Relaxed point defects in Hf3ZrO8 (P-1)

Each is one defect in a periodic cell, named by the atoms that it adds and removes. Nearby atoms may have rearranged, and its site needn't be the most stable one. Unless it was free, the lattice is the bulk crystal's, which may come from another functional.

Nb in place of one Hf atom (Hf23NbO64Zr8, charge -1, atomic moments summing to 1.8 μB), loosely relaxed in HSE06:
96
Lattice="1.7794 10.4583 -0.0022 -9.3587 5.2644 0.0025 -0.8717 -5.2199 10.3862" pbc="T T T"
Hf -5.569 4.162 0.216
Hf -0.443 4.152 0.206
Hf -4.691 9.413 0.211
Hf 0.454 9.366 0.214
O -2.086 0.787 0.892
O -6.321 6.044 0.888
O -1.219 6.016 0.895
O -5.402 11.259 0.91
O -8.688 7.754 1.25
O -4.448 2.499 1.252
O -4.018 5.13 1.326
O -9.127 5.169 1.323
O -3.571 7.729 1.25
O -3.104 10.354 1.323
O -7.813 13.042 1.306
O -8.286 10.367 1.372
O -6.737 3.43 1.714
O -1.632 3.395 1.703
O -5.868 8.65 1.698
O -0.763 8.624 1.681
Hf -0.888 1.534 2.367
Hf -5.129 6.779 2.368
Hf 0.007 6.761 2.353
Hf -4.241 12.002 2.364
Zr -8.47 3.736 2.806
Zr -3.335 3.72 2.814
Zr -2.446 8.946 2.811
Zr -7.576 8.976 2.82
O -2.589 1.819 3.484
O -6.831 7.069 3.475
O -1.701 7.054 3.485
O -5.938 12.304 3.489
O -0.23 0.129 3.854
O 0.205 2.734 3.934
O -4.905 2.755 3.944
O -4.457 5.381 3.855
O 0.662 5.368 3.875
O -4.031 7.981 3.931
O -3.567 10.609 3.86
O 1.094 7.963 3.952
O -7.264 4.472 4.314
O -2.138 4.452 4.313
O -6.371 9.705 4.31
O -1.249 9.68 4.314
Hf -3.773 1.107 4.975
Hf -8.011 6.348 4.97
Hf -2.889 6.334 4.971
Hf -7.127 11.585 4.976
Hf -1.323 -1.074 5.416
Hf -5.559 4.173 5.408
Hf -0.431 4.15 5.417
Hf -4.66 9.406 5.405
O -6.292 6.06 6.041
O -7.19 0.83 6.064
O -2.066 0.804 6.07
O -1.184 6.031 6.072
O -4.42 2.524 6.446
O -8.652 7.77 6.44
O -3.522 7.763 6.435
O -4.869 -0.098 6.523
O -9.546 2.541 6.455
O -9.094 5.147 6.512
O -3.983 5.122 6.518
O -8.219 10.372 6.529
O -2.506 -1.797 6.907
O -1.625 3.43 6.895
O -6.747 3.455 6.893
O -5.844 8.704 6.887
Zr -0.857 1.528 7.588
Zr -6.003 1.561 7.568
Zr -5.128 6.794 7.573
Zr 0.017 6.756 7.574
Hf -4.214 -1.504 8.011
Hf -8.456 3.745 8.014
Hf -3.32 3.725 8.009
Hf -7.543 8.953 8.024
O -6.797 7.125 8.625
O -2.598 1.847 8.677
O -7.717 1.868 8.674
O -1.7 7.074 8.674
O -0.306 0.051 9.026
O -0.657 -2.506 9.137
O -5.334 0.148 9.054
O -4.888 2.777 9.127
O 0.196 2.76 9.106
O 0.688 5.342 9.063
O -4.431 5.373 9.055
O -3.985 8.006 9.131
O -3.043 -0.78 9.508
O -7.246 4.46 9.464
O -2.124 4.462 9.488
O -6.351 9.718 9.493
Hf -8.895 1.127 10.168
Hf -3.773 1.111 10.167
Nb -8.047 6.33 10.17
Hf -2.877 6.333 10.168

Nb in place of one Hf atom (Hf23NbO64Zr8, charge -2, atomic moments summing to 1 μB), loosely relaxed in HSE06:
96
Lattice="1.7794 10.4583 -0.0022 -9.3587 5.2644 0.0025 -0.8717 -5.2199 10.3862" pbc="T T T"
Hf -0.437 4.147 0.219
Hf -5.568 4.165 0.213
Hf -4.705 9.428 0.203
Hf 0.463 9.361 0.216
O -2.084 0.786 0.891
O -1.231 6.003 0.919
O -6.318 6.052 0.885
O -5.403 11.278 0.869
O -3.577 7.732 1.25
O -4.451 2.497 1.253
O -4.029 5.127 1.336
O -9.118 5.171 1.316
O -8.686 7.752 1.254
O -3.104 10.353 1.322
O -7.815 13.038 1.3
O -8.278 10.37 1.386
O -6.735 3.434 1.714
O -1.645 3.382 1.716
O -0.768 8.621 1.679
O -5.867 8.657 1.707
Hf 0.015 6.757 2.347
Hf -4.256 11.996 2.343
Hf -0.889 1.533 2.366
Hf -5.129 6.781 2.368
Zr -8.476 3.731 2.796
Zr -3.34 3.716 2.817
Zr -2.447 8.943 2.807
Zr -7.579 8.98 2.82
O -2.594 1.809 3.481
O -6.832 7.07 3.473
O -1.701 7.053 3.487
O -5.945 12.296 3.479
O -0.231 0.123 3.839
O 0.2 2.729 3.933
O -4.906 2.754 3.947
O -4.457 5.385 3.858
O 0.661 5.367 3.881
O -4.033 7.982 3.931
O 1.092 7.963 3.949
O -3.567 10.61 3.854
O -2.14 4.444 4.317
O -7.26 4.467 4.305
O -6.372 9.705 4.317
O -1.259 9.672 4.317
Hf -3.759 1.104 4.988
Hf -8.011 6.345 4.975
Hf -2.885 6.33 4.974
Hf -7.129 11.587 4.978
Hf -1.326 -1.07 5.426
Hf -0.428 4.143 5.426
Hf -5.558 4.176 5.41
Hf -4.652 9.415 5.403
O -6.283 6.064 6.032
O -7.182 0.846 6.053
O -2.051 0.801 6.059
O -1.178 6.031 6.069
O -8.607 7.792 6.425
O -3.507 7.77 6.427
O -4.866 -0.091 6.527
O -9.548 2.541 6.455
O -4.416 2.527 6.451
O -9.082 5.127 6.463
O -3.974 5.121 6.517
O -8.21 10.38 6.531
O -2.509 -1.8 6.916
O -1.607 3.433 6.899
O -6.745 3.469 6.898
O -5.82 8.724 6.891
Zr -0.784 1.513 7.631
Zr -6.008 1.574 7.574
Zr -5.123 6.805 7.576
Zr 0.022 6.754 7.578
Hf -4.211 -1.5 8.018
Hf -3.301 3.712 8.012
Hf -8.476 3.78 8.013
Hf -7.535 8.948 8.026
O -6.754 7.147 8.631
O -7.72 1.877 8.665
O -2.589 1.856 8.711
O -1.702 7.066 8.67
O -0.44 -0.027 9.045
O -0.664 -2.531 9.14
O -5.343 0.156 9.056
O -4.894 2.78 9.125
O 0.19 2.808 9.107
O 0.696 5.345 9.062
O -4.429 5.367 9.051
O -3.971 8.01 9.134
O -3.078 -0.799 9.544
O -7.272 4.436 9.486
O -2.122 4.468 9.494
O -6.343 9.73 9.492
Nb -8.112 6.305 10.077
Hf -8.894 1.133 10.161
Hf -3.767 1.109 10.166
Hf -2.88 6.331 10.166

Nb in place of one Hf atom (Hf23NbO64Zr8, charge -3), loosely relaxed in HSE06:
96
Lattice="1.7794 10.4583 -0.0022 -9.3587 5.2644 0.0025 -0.8717 -5.2199 10.3862" pbc="T T T"
Hf -0.451 4.143 0.227
Hf -5.567 4.157 0.231
Hf 0.486 9.327 0.209
Hf -4.743 9.446 0.203
O -2.086 0.759 0.901
O -1.305 5.938 0.948
O -6.316 6.056 0.893
O -5.432 11.279 0.889
O -4.448 2.479 1.258
O -4.047 5.114 1.349
O -9.107 5.19 1.325
O -3.585 7.724 1.252
O -8.689 7.756 1.264
O -3.118 10.344 1.319
O -8.268 10.349 1.385
O -7.695 13.102 1.352
O -1.662 3.35 1.715
O -6.716 3.441 1.739
O -0.759 8.614 1.668
O -5.873 8.656 1.714
Hf 0.06 6.769 2.257
Hf -4.266 11.992 2.344
Hf -0.889 1.52 2.368
Hf -5.13 6.783 2.377
Zr -8.482 3.743 2.825
Zr -3.341 3.706 2.827
Zr -2.439 8.925 2.801
Zr -7.591 8.984 2.833
O -2.592 1.799 3.49
O -1.698 7.043 3.464
O -6.833 7.07 3.481
O -5.934 12.3 3.505
O -0.235 0.124 3.854
O 0.191 2.725 3.933
O -4.453 5.388 3.866
O 0.669 5.36 3.877
O -4.031 7.981 3.932
O -3.563 10.607 3.855
O -4.896 2.756 3.961
O 1.099 7.96 3.975
O -2.136 4.442 4.315
O -7.242 4.478 4.328
O -6.365 9.706 4.319
O -1.255 9.663 4.317
Hf -3.758 1.095 4.991
Hf -8.013 6.343 4.982
Hf -2.867 6.333 4.959
Hf -7.14 11.585 4.979
Hf -1.327 -1.073 5.437
Hf -0.427 4.135 5.434
Hf -5.547 4.177 5.422
Hf -4.648 9.411 5.404
O -6.282 6.068 6.04
O -7.185 0.841 6.063
O -2.059 0.785 6.07
O -1.173 6.028 6.072
O -8.617 7.781 6.42
O -3.504 7.763 6.425
O -4.866 -0.1 6.533
O -9.555 2.533 6.47
O -4.421 2.514 6.458
O -9.071 5.125 6.479
O -3.972 5.117 6.524
O -8.213 10.375 6.54
O -2.512 -1.811 6.924
O -1.637 3.427 6.88
O -6.743 3.472 6.908
O -5.817 8.718 6.886
Zr -6.01 1.572 7.578
Zr 0.026 6.74 7.589
Zr -5.124 6.802 7.582
Zr -0.785 1.517 7.66
Hf -4.22 -1.514 8.02
Hf -3.308 3.706 8.018
Hf -8.479 3.77 8.026
Hf -7.524 8.941 8.052
O -6.765 7.14 8.631
O -2.605 1.844 8.72
O -7.719 1.876 8.676
O -1.708 7.051 8.672
O -0.497 -0.072 9.026
O 0.131 2.875 8.999
O -5.353 0.147 9.056
O -4.914 2.786 9.127
O 0.708 5.347 9.08
O -4.436 5.369 9.06
O -3.981 8.001 9.141
O -0.668 -2.549 9.151
O -7.313 4.46 9.49
O -2.129 4.452 9.498
O -6.324 9.742 9.498
O -3.105 -0.826 9.55
Nb -8.237 6.362 10.094
Hf -8.897 1.136 10.177
Hf -3.785 1.094 10.178
Hf -2.874 6.309 10.175

Ta in place of one Hf atom (Hf23O64TaZr8, charge -1, atomic moments summing to 1.6 μB), loosely relaxed in r2SCAN:
96
Lattice="1.7794 10.4583 -0.0022 -9.3587 5.2644 0.0025 -0.8717 -5.2199 10.3862" pbc="T T T"
Hf -0.436 4.142 0.223
Hf -5.568 4.167 0.214
Hf -4.673 9.394 0.212
Hf 0.446 9.374 0.215
O -2.09 0.797 0.888
O -1.191 6.026 0.889
O -6.313 6.052 0.871
O -5.429 11.277 0.894
O -8.685 7.743 1.248
O -3.545 7.733 1.24
O -4.449 2.499 1.253
O -4.004 5.133 1.324
O -9.131 5.154 1.317
O -8.234 10.377 1.332
O -3.113 10.366 1.321
O -7.79 12.977 1.258
O -6.739 3.437 1.71
O -1.621 3.406 1.704
O -0.727 8.63 1.705
O -5.844 8.657 1.698
Hf -0.878 1.519 2.388
Hf 0.009 6.748 2.378
Hf -5.134 6.78 2.374
Hf -4.237 12.014 2.376
Zr -3.34 3.723 2.816
Zr -8.471 3.76 2.827
Zr -7.564 8.935 2.849
Zr -2.45 8.95 2.811
O -6.831 7.052 3.445
O -2.618 1.809 3.471
O -1.708 7.032 3.475
O -5.936 12.31 3.487
O -0.316 0.087 3.87
O 0.139 2.713 3.919
O -4.943 2.76 3.942
O 0.656 5.345 3.872
O -4.477 5.377 3.862
O 1.073 7.936 3.939
O -4.03 7.979 3.936
O -3.584 10.611 3.858
O -2.144 4.445 4.319
O -7.299 4.492 4.338
O -6.351 9.72 4.316
O -1.274 9.658 4.327
Hf -3.785 1.104 4.974
Hf -2.897 6.333 4.972
Ta -8.064 6.353 4.966
Hf -7.123 11.587 4.974
Hf -1.319 -1.077 5.408
Hf -0.419 4.143 5.406
Hf -5.57 4.192 5.407
Hf -4.663 9.398 5.414
O -7.19 0.839 6.067
O -2.1 0.788 6.07
O -1.184 6.033 6.065
O -6.328 6.085 6.063
O -4.415 2.534 6.442
O -3.506 7.76 6.443
O -4.873 -0.099 6.526
O -9.536 2.549 6.451
O -9.095 5.138 6.532
O -3.986 5.127 6.516
O -8.606 7.819 6.482
O -8.205 10.391 6.523
O -2.512 -1.793 6.912
O -1.624 3.436 6.884
O -6.744 3.468 6.905
O -5.838 8.709 6.92
Zr -0.844 1.535 7.524
Zr -5.998 1.558 7.57
Zr -5.124 6.783 7.554
Zr 0.014 6.764 7.565
Hf -4.216 -1.501 8.012
Hf -3.322 3.724 8.006
Hf -8.452 3.759 8.013
Hf -7.565 8.976 8.008
O -2.588 1.848 8.668
O -7.719 1.873 8.677
O -6.829 7.103 8.695
O -1.707 7.075 8.679
O -0.658 -2.47 9.133
O -5.327 0.146 9.06
O -0.201 0.125 9.06
O -4.889 2.777 9.127
O 0.231 2.76 9.143
O -4.437 5.37 9.055
O 0.68 5.356 9.057
O -4 8.006 9.135
O -3.015 -0.774 9.499
O -7.246 4.479 9.497
O -2.125 4.456 9.489
O -6.359 9.711 9.497
Hf -8.893 1.132 10.172
Hf -3.758 1.115 10.163
Hf -2.883 6.341 10.169
Hf -8.009 6.361 10.175

Ta in place of one Hf atom (Hf23O64TaZr8, atomic moments summing to 0.8 μB), relaxed in r2SCAN:
96
Lattice="1.7794 10.4583 -0.0022 -9.3587 5.2644 0.0025 -0.8717 -5.2199 10.3862" pbc="T T T"
Hf -0.445 4.145 0.209
Hf -5.564 4.166 0.216
Hf -4.679 9.39 0.214
Hf 0.444 9.374 0.205
O -2.092 0.798 0.888
O -6.331 6.043 0.906
O -1.196 6.03 0.884
O -5.437 11.27 0.901
O -3.565 7.726 1.249
O -7.793 12.979 1.25
O -4.449 2.501 1.253
O -4.008 5.139 1.33
O -9.141 5.152 1.329
O -8.686 7.748 1.252
O -8.245 10.381 1.323
O -3.119 10.361 1.321
O -6.738 3.432 1.715
O -1.621 3.409 1.704
O -5.861 8.647 1.711
O -0.734 8.636 1.696
Hf -0.896 1.53 2.37
Hf -5.127 6.772 2.375
Hf -0.003 6.76 2.369
Hf -4.235 12.005 2.375
Zr -8.467 3.745 2.81
Zr -3.344 3.726 2.817
Zr -7.579 8.977 2.818
Zr -2.452 8.953 2.812
O -2.602 1.816 3.478
O -1.711 7.042 3.477
O -6.862 7.055 3.503
O -5.936 12.306 3.49
O -0.238 0.129 3.87
O 0.199 2.721 3.937
O -4.937 2.756 3.944
O -4.485 5.379 3.868
O 0.651 5.359 3.858
O -4.044 7.975 3.936
O 1.078 7.957 3.931
O -3.583 10.607 3.86
O -2.143 4.449 4.314
O -7.305 4.492 4.347
O -6.372 9.706 4.314
O -1.257 9.672 4.31
Hf -3.784 1.103 4.975
Ta -8.035 6.346 4.968
Hf -2.895 6.337 4.971
Hf -7.127 11.587 4.975
Hf -1.322 -1.079 5.41
Hf -5.564 4.174 5.415
Hf -0.423 4.154 5.402
Hf -4.668 9.4 5.411
O -7.199 0.831 6.071
O -2.086 0.79 6.065
O -1.188 6.034 6.065
O -6.364 6.059 6.097
O -4.412 2.531 6.443
O -3.515 7.757 6.443
O -4.871 -0.101 6.523
O -9.538 2.547 6.45
O -9.081 5.137 6.512
O -3.998 5.129 6.515
O -8.563 7.787 6.451
O -8.216 10.381 6.524
O -2.512 -1.791 6.902
O -1.605 3.432 6.882
O -6.744 3.457 6.903
O -5.838 8.698 6.915
Zr -0.844 1.532 7.525
Zr -5.998 1.552 7.571
Zr -5.12 6.783 7.568
Zr 0.012 6.762 7.567
Hf -4.216 -1.502 8.01
Hf -8.447 3.748 8.015
Hf -3.318 3.721 8.005
Hf -7.554 8.981 8.014
O -2.583 1.846 8.662
O -7.713 1.872 8.69
O -6.821 7.109 8.703
O -1.706 7.079 8.679
O -0.201 0.124 9.046
O -0.659 -2.472 9.132
O -5.331 0.144 9.064
O -4.882 2.776 9.13
O 0.234 2.759 9.126
O -4.441 5.367 9.058
O 0.684 5.357 9.062
O -4.002 8.004 9.134
O -3.018 -0.769 9.494
O -7.248 4.479 9.497
O -2.124 4.46 9.482
O -6.355 9.715 9.5
Hf -8.895 1.134 10.174
Hf -3.76 1.118 10.159
Hf -2.886 6.341 10.166
Hf -8.007 6.361 10.169

Ta in place of one Hf atom (Hf47O128TaZr16, charge +1), relaxed in r2SCAN:
192
Lattice="-8.469 10.4936 0.0014 -10.2303 0.0445 10.3886 10.2664 -0.026 10.3815" pbc="T T T"
O -4.009 5.133 1.324
O -8.247 10.379 1.327
O -1.619 3.41 1.708
O -5.855 8.656 1.711
Hf -0.893 1.527 2.375
Hf -5.127 6.774 2.376
Zr -3.338 3.725 2.815
Zr -7.575 8.969 2.818
O -2.603 1.812 3.48
O -6.834 7.058 3.483
O -0.236 0.131 3.868
O -4.942 2.74 3.931
O 0.198 2.726 3.946
O -4.472 5.374 3.864
O -9.167 7.992 3.943
O -4.04 7.976 3.943
O -2.146 4.443 4.326
O -7.268 4.463 4.321
O -11.509 9.709 4.323
O -6.383 9.691 4.334
Hf -3.791 1.107 4.972
Hf 1.341 1.089 4.975
Hf -2.895 6.336 4.974
Hf -8.019 6.357 4.979
Hf -5.553 4.169 5.414
Hf -0.431 4.155 5.407
Hf -9.795 9.415 5.409
Hf -4.666 9.398 5.413
O -2.074 0.817 6.06
O 3.045 0.793 6.09
O -1.18 6.042 6.062
O -6.305 6.061 6.069
O -4.408 2.532 6.445
O -3.526 7.76 6.448
O 0.718 2.511 6.459
O -9.102 5.147 6.524
O -3.977 5.128 6.526
O 1.151 5.109 6.527
O -8.64 7.78 6.451
O -13.338 10.392 6.524
O -8.225 10.375 6.541
O -3.085 10.363 6.526
O -1.61 3.447 6.914
O 3.497 3.404 6.922
O -6.74 3.464 6.907
O -10.976 8.711 6.906
O -5.851 8.699 6.922
O -0.731 8.676 6.906
Zr -0.889 1.542 7.554
Zr 4.273 1.506 7.561
Zr -6.001 1.551 7.57
Zr -10.238 6.799 7.572
Zr -5.108 6.778 7.571
Zr 0.011 6.766 7.567
Hf -3.329 3.73 8.013
Hf 1.791 3.728 8.003
Hf -8.447 3.75 8.013
Hf -12.683 8.994 8.013
Hf -7.561 8.971 7.999
Hf -2.436 8.958 8.011
O 2.505 1.799 8.74
O -7.72 1.867 8.68
O -2.586 1.852 8.685
O -11.953 7.115 8.684
O -6.821 7.116 8.694
O -1.713 7.079 8.677
O -5.326 0.141 9.064
O 4.897 0.108 9.061
O -0.156 0.176 9.093
O 5.348 2.735 9.127
O -10.015 2.794 9.135
O -4.889 2.772 9.135
O 0.675 5.341 9.054
O -9.562 5.398 9.066
O -4.439 5.371 9.062
O -14.249 8.038 9.137
O -9.122 8.046 9.131
O -4.013 8.008 9.139
O 1.118 7.981 9.132
O 0.263 2.728 9.156
O 2.992 4.432 9.488
O -12.376 4.494 9.5
O -7.249 4.482 9.497
O -2.122 4.458 9.494
O -16.613 9.74 9.5
O -11.47 9.729 9.49
O -1.252 9.688 9.501
O -6.39 9.752 9.52
Hf -8.896 1.13 10.175
Hf -3.771 1.111 10.174
Ta 1.358 1.103 10.153
Hf 6.475 1.08 10.168
Hf -2.883 6.342 10.172
Hf 2.24 6.321 10.17
Hf -13.128 6.379 10.177
Hf -8.002 6.362 10.178
Hf 4.7 4.139 10.593
Hf -10.672 4.191 10.603
Hf -5.548 4.171 10.602
Hf -0.431 4.164 10.595
Hf -14.91 9.436 10.603
Hf -9.79 9.412 10.611
Hf -4.656 9.389 10.595
Hf 0.46 9.381 10.598
O 2.983 0.817 11.244
O -7.192 0.827 11.278
O -2.06 0.8 11.28
O 8.17 0.771 11.275
O -1.179 6.034 11.272
O 3.94 6.016 11.273
O -11.425 6.074 11.279
O -6.298 6.056 11.278
O 0.736 2.435 11.581
O -9.554 2.528 11.643
O -4.421 2.509 11.64
O 5.813 2.475 11.633
O -3.54 7.744 11.632
O 1.579 7.716 11.637
O -13.79 7.775 11.643
O -8.665 7.762 11.639
O -3.981 5.141 11.711
O 1.13 5.107 11.709
O -9.109 5.162 11.715
O -13.343 10.408 11.712
O -8.182 10.4 11.672
O -3.151 10.384 11.703
O -6.721 3.435 12.097
O -1.565 3.411 12.097
O 3.52 3.4 12.087
O -0.72 8.647 12.09
O -10.956 8.684 12.096
O -5.831 8.672 12.085
Hf -0.869 1.529 12.758
Hf 4.249 1.532 12.764
Hf -5.994 1.554 12.762
Hf -10.231 6.798 12.765
Hf -5.101 6.781 12.762
Hf 0.014 6.766 12.761
Zr -8.444 3.748 13.204
Zr -3.316 3.731 13.2
Zr 1.814 3.721 13.21
Zr -12.685 8.996 13.204
Zr -7.549 8.975 13.2
Zr -2.437 8.962 13.201
O -7.699 1.836 13.875
O -2.57 1.816 13.856
O 2.545 1.801 13.854
O -11.939 7.085 13.868
O -6.809 7.07 13.865
O -1.694 7.052 13.863
O -0.22 0.131 14.228
O 4.9 0.125 14.24
O -4.455 5.38 14.249
O 0.674 5.369 14.247
O -5.347 0.155 14.256
O 0.222 2.735 14.305
O -4.9 2.755 14.328
O -9.577 5.402 14.253
O -9.139 8.001 14.325
O -4.021 7.984 14.323
O -7.252 4.468 14.715
O -2.124 4.452 14.702
O -11.485 9.717 14.707
O -6.361 9.699 14.703
Hf -3.759 1.113 15.354
Hf 1.357 1.093 15.357
Hf -2.877 6.343 15.361
Hf -7.997 6.363 15.361
Hf -5.542 4.174 15.802
Hf -0.412 4.159 15.793
Hf -9.773 9.422 15.797
Hf -4.649 9.406 15.797
O -2.049 0.822 16.443
O 3.071 0.806 16.442
O -1.162 6.049 16.447
O -6.291 6.059 16.456
O -4.399 2.53 16.834
O 0.73 2.521 16.822
O -8.632 7.784 16.832
O -3.505 7.766 16.831
O -3.962 5.133 16.908
O -8.194 10.384 16.903
O -1.601 3.455 17.289
O -5.837 8.699 17.29
Zr -0.857 1.544 17.953
Zr -5.093 6.789 17.958
Hf -3.303 3.741 18.398
Hf -7.543 8.985 18.398
O -2.583 1.855 19.061
O -6.817 7.102 19.067
O -0.194 0.132 19.446
O -4.425 5.378 19.449

Ta in place of one Hf atom (Hf23O64TaZr8, charge +1), loosely relaxed in HSE06:
96
Lattice="1.7794 10.4583 -0.0022 -9.3587 5.2644 0.0025 -0.8717 -5.2199 10.3862" pbc="T T T"
Hf -0.452 4.136 0.222
Hf -5.57 4.167 0.212
Hf -4.678 9.382 0.208
Hf 0.434 9.388 0.207
O -2.097 0.79 0.896
O -6.328 6.036 0.897
O -1.192 6.008 0.895
O -5.513 11.298 0.859
O -4.458 2.5 1.249
O -3.558 7.733 1.247
O -7.76 12.916 1.192
O -9.145 5.131 1.328
O -4.01 5.132 1.324
O -8.69 7.744 1.255
O -8.205 10.387 1.283
O -3.172 10.371 1.318
O -6.749 3.418 1.701
O -1.623 3.4 1.702
O -0.707 8.625 1.701
O -5.855 8.653 1.695
Hf -0.894 1.525 2.38
Hf -5.121 6.774 2.373
Hf -0.002 6.751 2.369
Hf -4.238 12.014 2.379
Zr -8.445 3.745 2.827
Zr -3.338 3.719 2.814
Zr -2.446 8.948 2.81
Zr -7.563 8.96 2.813
O -2.597 1.824 3.484
O -6.819 7.073 3.491
O -1.699 7.051 3.472
O -5.936 12.296 3.478
O 0.663 5.351 3.839
O -0.224 0.131 3.867
O -4.931 2.741 3.928
O 0.21 2.728 3.94
O -4.466 5.374 3.865
O -4.019 7.978 3.935
O 1.103 7.958 3.914
O -3.577 10.602 3.857
O -7.264 4.473 4.318
O -2.143 4.451 4.312
O -6.377 9.696 4.315
O -1.252 9.681 4.302
Hf -3.788 1.1 4.969
Hf -2.886 6.333 4.964
Hf -8.014 6.357 4.977
Hf -7.125 11.575 4.968
Hf -1.327 -1.079 5.4
Hf -5.555 4.169 5.413
Hf -0.436 4.152 5.402
Hf -4.675 9.393 5.413
O -7.207 0.813 6.08
O -2.08 0.801 6.066
O -6.32 6.042 6.098
O -1.18 6.034 6.06
O -9.544 2.544 6.441
O -4.426 2.527 6.444
O -3.54 7.747 6.446
O -4.882 -0.107 6.52
O -9.125 5.144 6.537
O -3.985 5.131 6.525
O -8.655 7.771 6.46
O -8.22 10.372 6.519
O -2.516 -1.797 6.891
O -1.618 3.435 6.904
O -6.747 3.452 6.908
O -5.87 8.656 6.914
Zr -6.004 1.549 7.569
Zr -0.896 1.542 7.55
Zr -5.093 6.773 7.56
Zr 0.004 6.771 7.56
Hf -4.212 -1.498 8.009
Hf -8.45 3.738 7.994
Hf -3.326 3.727 8.009
Hf -7.567 8.993 8.001
O -7.705 1.891 8.699
O -2.588 1.861 8.686
O -1.703 7.087 8.679
O -6.854 7.07 8.75
O -0.649 -2.453 9.124
O -5.321 0.143 9.06
O -0.149 0.18 9.09
O -4.893 2.78 9.134
O -4.451 5.374 9.06
O 0.681 5.353 9.051
O -4.003 8.001 9.126
O 0.269 2.726 9.155
O -2.998 -0.758 9.479
O -7.281 4.535 9.514
O -2.131 4.469 9.489
O -6.361 9.712 9.481
Hf -8.891 1.128 10.173
Hf -3.766 1.107 10.171
Hf -2.881 6.347 10.165
Ta -8 6.365 10.152

Ta in place of one Hf atom (Hf23O64TaZr8, atomic moments summing to 0.8 μB), relaxed in HSE06:
96
Lattice="1.7794 10.4583 -0.0022 -9.3587 5.2644 0.0025 -0.8717 -5.2199 10.3862" pbc="T T T"
Hf -0.443 4.147 0.203
Hf -5.567 4.167 0.208
Hf -4.679 9.405 0.213
Hf 0.451 9.373 0.204
O -2.087 0.789 0.885
O -6.324 6.041 0.89
O -1.202 6.012 0.888
O -5.445 11.278 0.884
O -4.448 2.5 1.245
O -3.56 7.733 1.245
O -8.688 7.75 1.247
O -7.755 12.976 1.232
O -4.014 5.133 1.32
O -9.135 5.15 1.319
O -8.228 10.375 1.308
O -3.129 10.359 1.316
O -6.737 3.426 1.704
O -1.625 3.401 1.699
O -0.72 8.625 1.688
O -5.858 8.65 1.693
Hf 0.015 6.755 2.342
Hf -0.892 1.531 2.366
Hf -5.122 6.778 2.366
Hf -4.242 12.005 2.358
Zr -8.455 3.74 2.808
Zr -3.336 3.719 2.807
Zr -2.438 8.943 2.806
Zr -7.567 8.97 2.808
O -2.593 1.821 3.478
O -1.692 7.049 3.468
O -6.822 7.074 3.48
O -5.931 12.304 3.484
O 0.666 5.359 3.841
O -0.226 0.132 3.854
O -4.915 2.749 3.936
O 0.21 2.732 3.932
O -4.462 5.379 3.857
O -4.019 7.98 3.929
O 1.1 7.961 3.921
O -3.57 10.604 3.852
O -7.262 4.475 4.312
O -2.142 4.45 4.311
O -6.371 9.702 4.308
O -1.25 9.681 4.303
Hf -3.783 1.105 4.966
Hf -2.886 6.335 4.961
Hf -8.012 6.354 4.967
Hf -7.123 11.581 4.963
Hf -1.323 -1.074 5.398
Hf -5.555 4.174 5.407
Hf -0.434 4.151 5.402
Hf -4.663 9.402 5.403
O -7.197 0.826 6.069
O -2.073 0.806 6.062
O -1.18 6.034 6.057
O -6.311 6.054 6.073
O -9.543 2.546 6.44
O -4.423 2.529 6.442
O -8.652 7.77 6.447
O -3.533 7.757 6.438
O -4.875 -0.1 6.516
O -9.112 5.146 6.518
O -3.984 5.131 6.518
O -8.218 10.374 6.513
O -2.508 -1.795 6.893
O -1.616 3.434 6.899
O -6.744 3.466 6.909
O -5.856 8.682 6.898
Zr -0.878 1.531 7.562
Zr -6.003 1.56 7.567
Zr -5.116 6.789 7.567
Zr 0.01 6.764 7.558
Hf -4.212 -1.498 8.003
Hf -8.462 3.745 7.998
Hf -3.324 3.73 8.006
Hf -7.556 8.98 8.003
O -7.709 1.889 8.686
O -2.592 1.856 8.675
O -6.816 7.116 8.708
O -1.7 7.08 8.668
O 0.686 5.345 9.046
O -0.657 -2.486 9.122
O -5.327 0.15 9.052
O -0.237 0.1 9.056
O 0.257 2.734 9.133
O -4.893 2.785 9.128
O -4.44 5.373 9.054
O -3.988 8.006 9.124
O -3.023 -0.769 9.489
O -7.298 4.512 9.516
O -2.123 4.464 9.483
O -6.353 9.724 9.479
Ta -8.016 6.344 10.143
Hf -8.892 1.128 10.166
Hf -3.767 1.11 10.164
Hf -2.875 6.342 10.161
